Relaxed surfaces of CaCu11 (I41/amd)

Miller indices refer to the conventional cell with roughly a = 10.0 Å, c = 6.6 Å. A slab's termination, or an adsorbate's site, needn't be the most stable one. Unless it was free, the lattice is the bulk crystal's, which may come from another functional.

A (100) slab (4 Ca and 44 Cu atoms), relaxed in RPBE with the first 24 atoms held:
48
Lattice="6.6207 0 0 0 10.2031 0 0 0 23.964" pbc="T T F"
Cu 2.07 0.426 6.379
Cu 2.07 4.675 6.379
Cu 4.55 5.528 6.379
Cu 4.55 9.777 6.379
Cu 6.198 1.275 7.11
Cu 6.198 3.826 7.11
Cu 0.423 6.377 7.11
Cu 0.423 8.928 7.11
Cu 1.631 2.551 7.582
Cu 4.99 7.652 7.582
Cu 3.76 1.314 7.987
Cu 3.76 3.787 7.987
Cu 2.861 6.416 7.987
Cu 2.861 8.889 7.987
Cu 1.216 0.445 8.843
Cu 1.216 4.656 8.843
Cu 5.405 5.547 8.843
Cu 5.405 9.758 8.843
Cu 3.31 0 10.102
Cu 2.483 2.551 10.102
Ca 5.793 2.551 10.102
Cu 3.31 5.102 10.102
Ca 0.828 7.652 10.102
Cu 4.138 7.652 10.102
Cu 1.206 0.435 11.342
Cu 1.206 4.666 11.342
Cu 5.414 5.537 11.342
Cu 5.414 9.768 11.342
Cu 3.751 1.275 12.234
Cu 3.751 3.827 12.234
Cu 2.87 6.377 12.234
Cu 2.87 8.928 12.234
Cu 1.66 2.551 12.583
Cu 4.96 7.652 12.583
Cu 6.178 1.266 13.106
Cu 6.178 3.836 13.106
Cu 0.443 6.367 13.106
Cu 0.443 8.938 13.106
Cu 2.086 0.46 13.986
Cu 2.086 4.641 13.986
Cu 4.534 5.562 13.986
Cu 4.534 9.743 13.986
Cu 0.784 2.551 14.939
Cu 5.837 7.652 14.939
Ca 4.147 2.551 15.045
Ca 2.473 7.652 15.045
Cu 0 0 15.271
Cu 0 5.102 15.271

A (100) slab (4 Ca and 44 Cu atoms), relaxed in RPBE with the first 24 atoms held:
48
Lattice="6.6207 0 0 0 10.2031 0 0 0 23.964" pbc="T T F"
Cu 0 0 6.186
Cu 0 5.102 6.186
Ca 4.138 2.551 6.419
Ca 2.482 7.652 6.419
Cu 0.761 2.551 6.493
Cu 5.86 7.652 6.493
Cu 2.093 0.45 7.473
Cu 2.093 4.651 7.473
Cu 4.527 5.552 7.473
Cu 4.527 9.753 7.473
Cu 6.171 1.265 8.35
Cu 6.171 3.836 8.35
Cu 0.449 6.367 8.35
Cu 0.449 8.938 8.35
Cu 1.655 2.551 8.811
Cu 4.966 7.652 8.811
Cu 3.749 1.292 9.256
Cu 3.749 3.81 9.256
Cu 2.871 6.393 9.256
Cu 2.871 8.911 9.256
Cu 1.216 0.445 10.102
Cu 1.216 4.656 10.102
Cu 5.405 5.547 10.102
Cu 5.405 9.758 10.102
Cu 2.508 2.551 11.347
Ca 5.794 2.551 11.336
Ca 0.827 7.652 11.336
Cu 4.112 7.652 11.347
Cu 3.31 0 11.363
Cu 3.31 5.102 11.363
Cu 1.211 0.445 12.608
Cu 1.211 4.656 12.608
Cu 5.41 5.547 12.608
Cu 5.41 9.758 12.608
Cu 3.765 1.316 13.47
Cu 3.765 3.786 13.47
Cu 2.856 6.417 13.47
Cu 2.856 8.887 13.47
Cu 1.633 2.551 13.865
Cu 4.988 7.652 13.865
Cu 6.2 1.276 14.345
Cu 6.2 3.825 14.345
Cu 0.42 6.378 14.345
Cu 0.42 8.927 14.345
Cu 2.069 0.428 15.072
Cu 2.069 4.673 15.072
Cu 4.552 5.53 15.072
Cu 4.552 9.775 15.072

A (100) slab with H added as an adsorbate (4 Ca, 44 Cu and 1 H atoms), relaxed in RPBE with the first 24 atoms held:
49
Lattice="6.6207 0 0 0 10.2031 0 0 0 23.964" pbc="T T F"
Cu 2.07 0.426 6.379
Cu 2.07 4.675 6.379
Cu 4.55 5.528 6.379
Cu 4.55 9.777 6.379
Cu 6.198 1.275 7.11
Cu 6.198 3.826 7.11
Cu 0.423 6.377 7.11
Cu 0.423 8.928 7.11
Cu 1.631 2.551 7.582
Cu 4.99 7.652 7.582
Cu 3.76 1.314 7.987
Cu 3.76 3.787 7.987
Cu 2.861 6.416 7.987
Cu 2.861 8.889 7.987
Cu 1.216 0.445 8.843
Cu 1.216 4.656 8.843
Cu 5.405 5.547 8.843
Cu 5.405 9.758 8.843
Cu 3.31 0 10.102
Cu 2.483 2.551 10.102
Ca 5.793 2.551 10.102
Cu 3.31 5.102 10.102
Ca 0.828 7.652 10.102
Cu 4.138 7.652 10.102
Cu 1.222 0.455 11.344
Cu 1.22 4.663 11.335
Cu 5.419 5.542 11.336
Cu 5.416 9.765 11.322
Cu 3.741 1.288 12.2
Cu 3.77 3.83 12.239
Cu 2.885 6.369 12.229
Cu 2.848 8.903 12.213
Cu 1.675 2.568 12.64
Cu 4.965 7.659 12.567
Cu 6.16 1.321 13.001
Cu 6.209 3.884 13.111
Cu 0.463 6.412 13.08
Cu 0.408 9.013 13.16
Cu 4.548 9.756 13.926
Cu 2.11 0.461 13.951
Cu 2.087 4.643 13.995
Cu 4.547 5.59 13.981
Cu 5.848 7.71 14.93
Ca 4.233 2.537 15.046
Cu 0.728 2.579 14.989
Ca 2.472 7.677 15.021
Cu 6.572 0.154 15.295
Cu 0.02 5.203 15.262
H 6.49 1.663 16.131

A (100) slab with H added as an adsorbate (4 Ca, 44 Cu and 1 H atoms), relaxed in RPBE with the first 24 atoms held:
49
Lattice="6.6207 0 0 0 10.2031 0 0 0 23.964" pbc="T T F"
Cu 2.07 0.426 6.379
Cu 2.07 4.675 6.379
Cu 4.55 5.528 6.379
Cu 4.55 9.777 6.379
Cu 6.198 1.275 7.11
Cu 6.198 3.826 7.11
Cu 0.423 6.377 7.11
Cu 0.423 8.928 7.11
Cu 1.631 2.551 7.582
Cu 4.99 7.652 7.582
Cu 3.76 1.314 7.987
Cu 3.76 3.787 7.987
Cu 2.861 6.416 7.987
Cu 2.861 8.889 7.987
Cu 1.216 0.445 8.843
Cu 1.216 4.656 8.843
Cu 5.405 5.547 8.843
Cu 5.405 9.758 8.843
Cu 3.31 0 10.102
Cu 2.483 2.551 10.102
Ca 5.793 2.551 10.102
Cu 3.31 5.102 10.102
Ca 0.828 7.652 10.102
Cu 4.138 7.652 10.102
Cu 1.209 4.673 11.336
Cu 5.415 5.525 11.345
Cu 5.412 9.765 11.33
Cu 1.212 0.441 11.353
Cu 3.723 1.261 12.231
Cu 3.762 3.812 12.221
Cu 2.871 6.395 12.216
Cu 2.88 8.952 12.264
Cu 1.657 2.557 12.561
Cu 4.967 7.657 12.572
Cu 6.149 1.3 13.051
Cu 6.203 3.837 13.129
Cu 0.443 6.383 13.095
Cu 0.445 8.956 13.101
Cu 2.126 0.466 14.043
Cu 2.087 4.646 13.953
Cu 4.55 5.573 13.959
Cu 4.588 9.754 13.991
Cu 0.813 2.55 14.947
Cu 5.861 7.679 14.931
Ca 4.148 2.572 15.03
Ca 2.492 7.643 15.02
Cu 0.027 0.029 15.288
Cu 0.01 5.11 15.26
H 1.48 1.074 15.623

A (100) slab with H added as an adsorbate (4 Ca, 44 Cu and 1 H atoms), relaxed in RPBE with the first 24 atoms held:
49
Lattice="6.6207 0 0 0 10.2031 0 0 0 23.964" pbc="T T F"
Cu 0 0 6.186
Cu 0 5.102 6.186
Ca 4.138 2.551 6.419
Ca 2.482 7.652 6.419
Cu 0.761 2.551 6.493
Cu 5.86 7.652 6.493
Cu 2.093 0.45 7.473
Cu 2.093 4.651 7.473
Cu 4.527 5.552 7.473
Cu 4.527 9.753 7.473
Cu 6.171 1.265 8.35
Cu 6.171 3.836 8.35
Cu 0.449 6.367 8.35
Cu 0.449 8.938 8.35
Cu 1.655 2.551 8.811
Cu 4.966 7.652 8.811
Cu 3.749 1.292 9.256
Cu 3.749 3.81 9.256
Cu 2.871 6.393 9.256
Cu 2.871 8.911 9.256
Cu 1.216 0.445 10.102
Cu 1.216 4.656 10.102
Cu 5.405 5.547 10.102
Cu 5.405 9.758 10.102
Ca 5.792 2.549 11.32
Cu 2.501 2.557 11.327
Cu 4.12 7.646 11.329
Ca 0.832 7.653 11.322
Cu 3.31 5.101 11.353
Cu 3.31 10.201 11.357
Cu 1.228 0.444 12.613
Cu 1.212 4.655 12.603
Cu 5.408 5.55 12.605
Cu 5.391 9.76 12.614
Cu 3.789 1.346 13.411
Cu 2.828 8.855 13.416
Cu 3.759 3.802 13.466
Cu 2.866 6.398 13.464
Cu 1.638 2.544 13.847
Cu 4.983 7.66 13.85
Cu 6.222 1.26 14.327
Cu 6.199 3.813 14.329
Cu 0.425 6.393 14.329
Cu 0.395 8.947 14.329
Cu 2.113 0.414 15.103
Cu 2.057 4.669 15.068
Cu 4.566 5.533 15.069
Cu 4.506 9.791 15.102
H 3.304 10.187 16.175

A (100) slab with H added as an adsorbate (4 Ca, 44 Cu and 1 H atoms), relaxed in RPBE with the first 24 atoms held:
49
Lattice="6.6207 0 0 0 10.2031 0 0 0 23.964" pbc="T T F"
Cu 2.07 0.426 6.379
Cu 2.07 4.675 6.379
Cu 4.55 5.528 6.379
Cu 4.55 9.777 6.379
Cu 6.198 1.275 7.11
Cu 6.198 3.826 7.11
Cu 0.423 6.377 7.11
Cu 0.423 8.928 7.11
Cu 1.631 2.551 7.582
Cu 4.99 7.652 7.582
Cu 3.76 1.314 7.987
Cu 3.76 3.787 7.987
Cu 2.861 6.416 7.987
Cu 2.861 8.889 7.987
Cu 1.216 0.445 8.843
Cu 1.216 4.656 8.843
Cu 5.405 5.547 8.843
Cu 5.405 9.758 8.843
Cu 3.31 0 10.102
Cu 2.483 2.551 10.102
Ca 5.793 2.551 10.102
Cu 3.31 5.102 10.102
Ca 0.828 7.652 10.102
Cu 4.138 7.652 10.102
Cu 1.202 0.434 11.324
Cu 1.202 4.668 11.324
Cu 5.394 5.56 11.337
Cu 5.394 9.744 11.337
Cu 3.748 1.282 12.215
Cu 3.748 3.819 12.215
Cu 2.865 6.382 12.222
Cu 2.865 8.922 12.222
Cu 1.654 2.551 12.559
Cu 4.945 7.652 12.678
Cu 6.176 1.258 13.093
Cu 6.176 3.844 13.093
Cu 0.432 6.362 13.064
Cu 0.432 8.943 13.064
Cu 2.07 0.469 13.95
Cu 2.07 4.632 13.95
Cu 4.52 5.556 13.975
Cu 4.52 9.748 13.975
Cu 0.771 2.551 14.919
Ca 4.151 2.551 15.021
Cu 5.955 7.652 15.011
Ca 2.374 7.652 15.075
Cu 6.607 0.041 15.259
Cu 6.607 5.061 15.259
H 0.276 7.652 16.307

A (100) slab with CO added as an adsorbate (1 C, 4 Ca, 44 Cu and 1 O atoms), relaxed in RPBE with the first 24 atoms held:
50
Lattice="6.6207 0 0 0 10.2031 0 0 0 23.964" pbc="T T F"
Cu 2.07 0.426 6.379
Cu 2.07 4.675 6.379
Cu 4.55 5.528 6.379
Cu 4.55 9.777 6.379
Cu 6.198 1.275 7.11
Cu 6.198 3.826 7.11
Cu 0.423 6.377 7.11
Cu 0.423 8.928 7.11
Cu 1.631 2.551 7.582
Cu 4.99 7.652 7.582
Cu 3.76 1.314 7.987
Cu 3.76 3.787 7.987
Cu 2.861 6.416 7.987
Cu 2.861 8.889 7.987
Cu 1.216 0.445 8.843
Cu 1.216 4.656 8.843
Cu 5.405 5.547 8.843
Cu 5.405 9.758 8.843
Cu 3.31 0 10.102
Cu 2.483 2.551 10.102
Ca 5.793 2.551 10.102
Cu 3.31 5.102 10.102
Ca 0.828 7.652 10.102
Cu 4.138 7.652 10.102
Cu 1.208 4.666 11.337
Cu 5.415 5.529 11.338
Cu 5.413 9.763 11.332
Cu 1.213 0.439 11.354
Cu 3.741 1.282 12.216
Cu 3.759 3.821 12.238
Cu 2.884 6.385 12.223
Cu 2.901 8.934 12.239
Cu 1.649 2.563 12.562
Cu 4.985 7.647 12.577
Cu 6.142 1.311 13.049
Cu 6.172 3.843 13.119
Cu 0.456 6.371 13.095
Cu 0.462 8.961 13.107
Cu 2.16 0.459 13.969
Cu 2.1 4.651 13.969
Cu 4.544 5.573 13.983
Cu 4.658 9.742 13.963
Cu 0.771 2.593 14.926
Cu 5.892 7.68 14.935
Ca 2.501 7.661 15.028
Ca 4.131 2.478 15.211
Cu 0.129 0.012 15.35
Cu 0.012 5.127 15.261
C 1.748 1.128 15.878
O 2.582 1.293 16.781

A (100) slab with CO added as an adsorbate (1 C, 4 Ca, 44 Cu and 1 O atoms), relaxed in RPBE with the first 24 atoms held:
50
Lattice="6.6207 0 0 0 10.2031 0 0 0 23.964" pbc="T T F"
Cu 0 0 6.186
Cu 0 5.102 6.186
Ca 4.138 2.551 6.419
Ca 2.482 7.652 6.419
Cu 0.761 2.551 6.493
Cu 5.86 7.652 6.493
Cu 2.093 0.45 7.473
Cu 2.093 4.651 7.473
Cu 4.527 5.552 7.473
Cu 4.527 9.753 7.473
Cu 6.171 1.265 8.35
Cu 6.171 3.836 8.35
Cu 0.449 6.367 8.35
Cu 0.449 8.938 8.35
Cu 1.655 2.551 8.811
Cu 4.966 7.652 8.811
Cu 3.749 1.292 9.256
Cu 3.749 3.81 9.256
Cu 2.871 6.393 9.256
Cu 2.871 8.911 9.256
Cu 1.216 0.445 10.102
Cu 1.216 4.656 10.102
Cu 5.405 5.547 10.102
Cu 5.405 9.758 10.102
Cu 2.508 2.553 11.327
Ca 5.797 2.552 11.32
Cu 4.106 7.645 11.331
Ca 0.829 7.657 11.327
Cu 3.307 10.194 11.347
Cu 3.312 5.093 11.365
Cu 1.241 0.451 12.637
Cu 1.212 4.664 12.597
Cu 5.405 5.539 12.597
Cu 5.415 9.765 12.59
Cu 3.717 1.279 13.458
Cu 3.782 3.756 13.473
Cu 2.843 6.43 13.46
Cu 2.865 8.906 13.471
Cu 1.627 2.561 13.849
Cu 4.984 7.645 13.833
Cu 6.161 1.32 14.283
Cu 6.212 3.847 14.343
Cu 0.41 6.371 14.337
Cu 0.427 8.904 14.295
Cu 4.606 9.758 15.043
Cu 2.077 4.677 15.059
Cu 4.539 5.533 15.058
Cu 2.046 0.426 15.178
C 1.993 0.442 17.033
O 1.973 0.426 18.184

A (210) slab (8 Ca and 88 Cu atoms), relaxed in RPBE:
96
Lattice="6.6207 0 0 0 22.8147 0 0 0 24.1459" pbc="T T F"
Cu 6.566 2.586 7.598
Cu 2.616 9.383 8.014
Cu 0.715 20.831 8.076
Cu 4.54 1.36 8.517
Cu 5.426 12.731 8.507
Cu 2.101 6.999 8.563
Cu 0.29 8.829 8.555
Cu 4.893 10.25 8.601
Cu 1.236 18.434 8.561
Cu 3.038 20.259 8.616
Ca 4.168 4.546 8.749
Cu 5.049 21.667 8.664
Cu 0.381 0.358 8.808
Cu 2.918 11.721 8.767
Ca 5.799 16.006 8.765
Cu 2.075 2.175 8.892
Cu 0.901 4.501 8.912
Cu 4.448 7.857 8.863
Cu 1.234 13.577 8.876
Cu 2.357 15.955 8.927
Cu 5.508 19.276 8.899
Cu 0.496 11.162 9.464
Cu 2.838 22.601 9.523
Cu 6.516 6.699 9.638
Cu 3.443 18.095 9.626
Cu 3.689 13.914 9.809
Cu 6.169 2.498 10.015
Cu 2.034 5.822 10.728
Cu 4.545 11.602 10.675
Cu 1.267 17.286 10.745
Cu 5.378 0.158 10.76
Cu 3.714 2.084 10.819
Cu 6.138 13.587 10.754
Ca 2.46 9.139 10.93
Cu 5.788 9.152 10.869
Cu 4.157 20.546 10.941
Cu 4.476 6.627 11.045
Cu 1.692 14.778 11.027
Ca 0.852 20.557 10.972
Cu 1.613 3.357 11.1
Cu 2.106 12.334 11.114
Cu 3.837 16.083 11.121
Cu 5.448 18.053 11.099
Cu 1.204 0.911 11.2
Cu 6.134 4.727 11.173
Cu 3.695 4.342 11.982
Cu 6.61 11.446 12.033
Cu 6.273 15.776 11.997
Cu 2.963 18.446 12.149
Cu 3.3 22.776 12.113
Cu 0.384 7.066 12.163
Cu 4.514 10.496 12.946
Cu 2.824 6.68 12.972
Cu 4.923 8.05 13.046
Cu 2.137 16.169 13.047
Cu 0.527 18.14 13.025
Cu 5.416 21.888 13.031
Cu 1.166 4.78 13.1
Cu 5.003 19.444 13.119
Ca 5.77 2.268 13.216
Cu 0.847 13.676 13.205
Ca 4.162 13.665 13.173
Cu 2.478 2.256 13.277
Cu 0.403 9.323 13.327
Cu 5.344 5.585 13.418
Cu 2.067 11.25 13.386
Cu 4.577 16.936 13.401
Cu 2.827 20.635 13.392
Cu 1.234 22.62 13.471
Cu 2.859 8.909 14.13
Cu 0.379 20.308 14.337
Cu 3.206 4.708 14.508
Cu 0.133 16.127 14.52
Cu 6.148 11.621 14.623
Cu 3.806 0.246 14.682
Cu 4.211 6.907 15.234
Cu 2.198 14.947 15.247
Cu 5.668 18.267 15.218
Cu 1.138 3.551 15.283
Cu 5.386 9.233 15.254
Cu 3.692 11.049 15.338
Cu 4.544 20.645 15.27
Ca 0.858 6.861 15.397
Ca 2.489 18.216 15.381
Cu 6.229 22.501 15.379
Cu 1.583 1.157 15.545
Cu 1.739 12.555 15.482
Cu 6.349 13.963 15.53
Cu 3.6 2.578 15.591
Cu 5.411 4.409 15.583
Cu 1.23 10.048 15.629
Cu 4.547 15.788 15.585
Cu 2.115 21.491 15.639
Cu 5.926 2.024 16.132
Cu 4.025 13.391 16.07
Cu 3.256 8.821 16.548

A (210) slab with H added as an adsorbate (8 Ca, 88 Cu and 1 H atoms), relaxed in RPBE with the first 49 atoms held:
97
Lattice="6.6207 0 0 0 22.8147 0 0 0 24.1459" pbc="T T F"
Cu 6.566 2.586 6.348
Cu 2.616 9.383 6.764
Cu 0.715 20.831 6.826
Cu 4.54 1.36 7.267
Cu 2.101 6.999 7.313
Cu 0.29 8.829 7.305
Cu 5.426 12.731 7.257
Cu 1.236 18.434 7.311
Cu 4.893 10.25 7.351
Cu 3.038 20.259 7.366
Cu 5.049 21.667 7.414
Ca 4.168 4.546 7.499
Cu 2.918 11.721 7.517
Ca 5.799 16.006 7.515
Cu 0.381 0.358 7.558
Cu 2.075 2.175 7.642
Cu 4.448 7.857 7.613
Cu 1.234 13.577 7.626
Cu 5.508 19.276 7.649
Cu 0.901 4.501 7.662
Cu 2.357 15.955 7.677
Cu 0.496 11.162 8.214
Cu 2.838 22.601 8.273
Cu 6.516 6.699 8.388
Cu 3.443 18.095 8.376
Cu 3.689 13.914 8.559
Cu 6.169 2.498 8.765
Cu 4.545 11.602 9.425
Cu 5.378 0.158 9.51
Cu 2.034 5.822 9.478
Cu 6.138 13.587 9.504
Cu 1.267 17.286 9.495
Cu 3.714 2.084 9.569
Cu 5.788 9.152 9.619
Ca 2.46 9.139 9.68
Cu 4.157 20.546 9.691
Ca 0.852 20.557 9.722
Cu 4.476 6.627 9.795
Cu 1.692 14.778 9.777
Cu 5.448 18.053 9.849
Cu 1.204 0.911 9.95
Cu 1.613 3.357 9.85
Cu 6.134 4.727 9.923
Cu 2.106 12.334 9.864
Cu 3.837 16.083 9.871
Cu 3.695 4.342 10.732
Cu 6.273 15.776 10.747
Cu 6.61 11.446 10.783
Cu 3.3 22.776 10.863
Cu 0.385 7.062 10.915
Cu 2.952 18.454 10.919
Cu 2.822 6.674 11.72
Cu 4.514 10.487 11.691
Cu 1.167 4.774 11.847
Cu 4.923 8.04 11.797
Cu 2.142 16.165 11.804
Cu 0.509 18.117 11.8
Cu 5.022 19.45 11.833
Cu 5.398 21.873 11.797
Cu 0.849 13.673 11.95
Ca 4.158 13.656 11.915
Cu 2.484 2.251 12.024
Ca 5.764 2.265 11.97
Cu 0.397 9.32 12.076
Cu 2.065 11.241 12.132
Cu 4.589 16.95 12.133
Cu 2.87 20.666 12.147
Cu 5.345 5.58 12.168
Cu 1.226 22.627 12.206
Cu 2.856 8.901 12.876
Cu 0.417 20.311 13.023
Cu 3.206 4.701 13.257
Cu 0.131 16.155 13.299
Cu 3.803 0.214 13.443
Cu 6.139 11.615 13.374
Cu 1.137 3.556 14.036
Cu 4.208 6.898 13.983
Cu 5.377 9.223 13.997
Cu 2.18 14.932 13.995
Cu 5.625 18.278 14.013
Ca 0.856 6.856 14.145
Cu 3.683 11.034 14.088
Ca 2.525 18.225 14.134
Cu 4.552 20.616 14.089
Cu 6.225 22.505 14.116
Cu 1.73 12.541 14.231
Cu 1.58 1.163 14.283
Cu 3.609 2.565 14.334
Cu 5.407 4.405 14.338
Cu 6.344 13.961 14.269
Cu 4.528 15.75 14.291
Cu 1.225 10.041 14.38
Cu 2.077 21.511 14.387
Cu 4.02 13.37 14.813
Cu 5.933 2.023 14.897
H 4.617 19.196 15.024
Cu 3.247 8.809 15.297

A (210) slab with H added as an adsorbate (8 Ca, 88 Cu and 1 H atoms), relaxed in RPBE with the first 49 atoms held:
97
Lattice="6.6207 0 0 0 22.8147 0 0 0 24.1459" pbc="T T F"
Cu 6.566 2.586 6.348
Cu 2.616 9.383 6.764
Cu 0.715 20.831 6.826
Cu 4.54 1.36 7.267
Cu 2.101 6.999 7.313
Cu 0.29 8.829 7.305
Cu 5.426 12.731 7.257
Cu 1.236 18.434 7.311
Cu 4.893 10.25 7.351
Cu 3.038 20.259 7.366
Cu 5.049 21.667 7.414
Ca 4.168 4.546 7.499
Cu 2.918 11.721 7.517
Ca 5.799 16.006 7.515
Cu 0.381 0.358 7.558
Cu 2.075 2.175 7.642
Cu 4.448 7.857 7.613
Cu 1.234 13.577 7.626
Cu 5.508 19.276 7.649
Cu 0.901 4.501 7.662
Cu 2.357 15.955 7.677
Cu 0.496 11.162 8.214
Cu 2.838 22.601 8.273
Cu 6.516 6.699 8.388
Cu 3.443 18.095 8.376
Cu 3.689 13.914 8.559
Cu 6.169 2.498 8.765
Cu 4.545 11.602 9.425
Cu 5.378 0.158 9.51
Cu 2.034 5.822 9.478
Cu 6.138 13.587 9.504
Cu 1.267 17.286 9.495
Cu 3.714 2.084 9.569
Cu 5.788 9.152 9.619
Ca 2.46 9.139 9.68
Cu 4.157 20.546 9.691
Ca 0.852 20.557 9.722
Cu 4.476 6.627 9.795
Cu 1.692 14.778 9.777
Cu 5.448 18.053 9.849
Cu 1.204 0.911 9.95
Cu 1.613 3.357 9.85
Cu 6.134 4.727 9.923
Cu 2.106 12.334 9.864
Cu 3.837 16.083 9.871
Cu 3.695 4.342 10.732
Cu 6.273 15.776 10.747
Cu 6.61 11.446 10.783
Cu 3.3 22.776 10.863
Cu 0.393 7.074 10.927
Cu 2.963 18.442 10.901
Cu 2.837 6.665 11.743
Cu 4.514 10.483 11.702
Cu 4.914 8.046 11.788
Cu 2.139 16.164 11.796
Cu 0.527 18.132 11.771
Cu 5.416 21.879 11.777
Cu 1.167 4.773 11.851
Ca 4.166 13.667 11.921
Cu 5.003 19.435 11.869
Cu 2.48 2.253 12.026
Ca 5.772 2.258 11.962
Cu 0.848 13.675 11.956
Cu 0.361 9.343 12.084
Cu 2.065 11.255 12.125
Cu 2.834 20.631 12.141
Cu 5.344 5.587 12.16
Cu 4.577 16.933 12.151
Cu 1.236 22.614 12.215
Cu 2.81 8.911 12.814
Cu 0.384 20.299 13.078
Cu 3.208 4.715 13.274
Cu 0.136 16.123 13.271
Cu 3.81 0.239 13.428
Cu 6.152 11.598 13.383
Cu 1.149 3.539 14.034
Cu 4.252 6.88 14.015
Cu 2.201 14.945 14
Cu 5.671 18.261 13.968
Cu 4.548 20.637 14.015
Ca 0.843 6.858 14.145
Cu 5.414 9.213 14.052
Cu 3.693 11.055 14.059
Ca 2.493 18.21 14.126
Cu 6.233 22.489 14.128
Cu 1.741 12.552 14.227
Cu 1.589 1.145 14.293
Cu 3.608 2.57 14.336
Cu 5.424 4.384 14.315
Cu 6.348 13.953 14.279
Cu 4.552 15.784 14.338
Cu 1.263 10.04 14.386
Cu 2.116 21.482 14.389
Cu 4.025 13.386 14.82
Cu 5.933 2.008 14.882
H 4.852 7.988 15.222
Cu 3.245 8.811 15.252

A (210) slab with H added as an adsorbate (8 Ca, 88 Cu and 1 H atoms), relaxed in RPBE with the first 49 atoms held:
97
Lattice="6.6207 0 0 0 22.8147 0 0 0 24.1459" pbc="T T F"
Cu 6.566 2.586 6.348
Cu 2.616 9.383 6.764
Cu 0.715 20.831 6.826
Cu 4.54 1.36 7.267
Cu 2.101 6.999 7.313
Cu 0.29 8.829 7.305
Cu 5.426 12.731 7.257
Cu 1.236 18.434 7.311
Cu 4.893 10.25 7.351
Cu 3.038 20.259 7.366
Cu 5.049 21.667 7.414
Ca 4.168 4.546 7.499
Cu 2.918 11.721 7.517
Ca 5.799 16.006 7.515
Cu 0.381 0.358 7.558
Cu 2.075 2.175 7.642
Cu 4.448 7.857 7.613
Cu 1.234 13.577 7.626
Cu 5.508 19.276 7.649
Cu 0.901 4.501 7.662
Cu 2.357 15.955 7.677
Cu 0.496 11.162 8.214
Cu 2.838 22.601 8.273
Cu 6.516 6.699 8.388
Cu 3.443 18.095 8.376
Cu 3.689 13.914 8.559
Cu 6.169 2.498 8.765
Cu 4.545 11.602 9.425
Cu 5.378 0.158 9.51
Cu 2.034 5.822 9.478
Cu 6.138 13.587 9.504
Cu 1.267 17.286 9.495
Cu 3.714 2.084 9.569
Cu 5.788 9.152 9.619
Ca 2.46 9.139 9.68
Cu 4.157 20.546 9.691
Ca 0.852 20.557 9.722
Cu 4.476 6.627 9.795
Cu 1.692 14.778 9.777
Cu 5.448 18.053 9.849
Cu 1.204 0.911 9.95
Cu 1.613 3.357 9.85
Cu 6.134 4.727 9.923
Cu 2.106 12.334 9.864
Cu 3.837 16.083 9.871
Cu 3.695 4.342 10.732
Cu 6.273 15.776 10.747
Cu 6.61 11.446 10.783
Cu 3.3 22.776 10.863
Cu 0.388 7.064 10.915
Cu 2.965 18.445 10.904
Cu 2.826 6.669 11.723
Cu 4.514 10.489 11.692
Cu 4.924 8.042 11.795
Cu 2.133 16.168 11.795
Cu 0.527 18.141 11.772
Cu 5.434 21.858 11.776
Cu 1.171 4.773 11.852
Ca 4.163 13.659 11.922
Cu 5.014 19.431 11.884
Cu 2.475 2.255 12.022
Ca 5.773 2.254 11.984
Cu 0.849 13.67 11.953
Cu 0.4 9.32 12.075
Cu 2.066 11.243 12.132
Cu 4.57 16.928 12.149
Cu 2.848 20.645 12.104
Cu 5.349 5.583 12.164
Cu 1.227 22.602 12.222
Cu 2.858 8.903 12.874
Cu 0.331 20.267 13.239
Cu 3.22 4.688 13.258
Cu 0.127 16.12 13.264
Cu 3.71 0.184 13.393
Cu 6.146 11.617 13.37
Cu 1.16 3.554 14.042
Cu 4.215 6.897 13.98
Cu 5.381 9.225 13.994
Cu 2.193 14.941 13.994
Cu 5.611 18.225 13.992
Cu 4.53 20.651 14.01
Ca 0.861 6.859 14.144
Cu 3.69 11.041 14.088
Ca 2.478 18.219 14.138
Cu 6.141 22.59 14.093
Cu 1.737 12.547 14.229
Cu 1.574 1.147 14.291
Cu 3.63 2.536 14.33
Cu 5.421 4.421 14.338
Cu 6.346 13.957 14.283
Cu 4.544 15.779 14.34
Cu 1.23 10.043 14.379
Cu 2.082 21.442 14.432
Cu 4.021 13.382 14.82
H 1.137 20.088 14.778
Cu 5.97 2.08 14.944
Cu 3.252 8.811 15.294
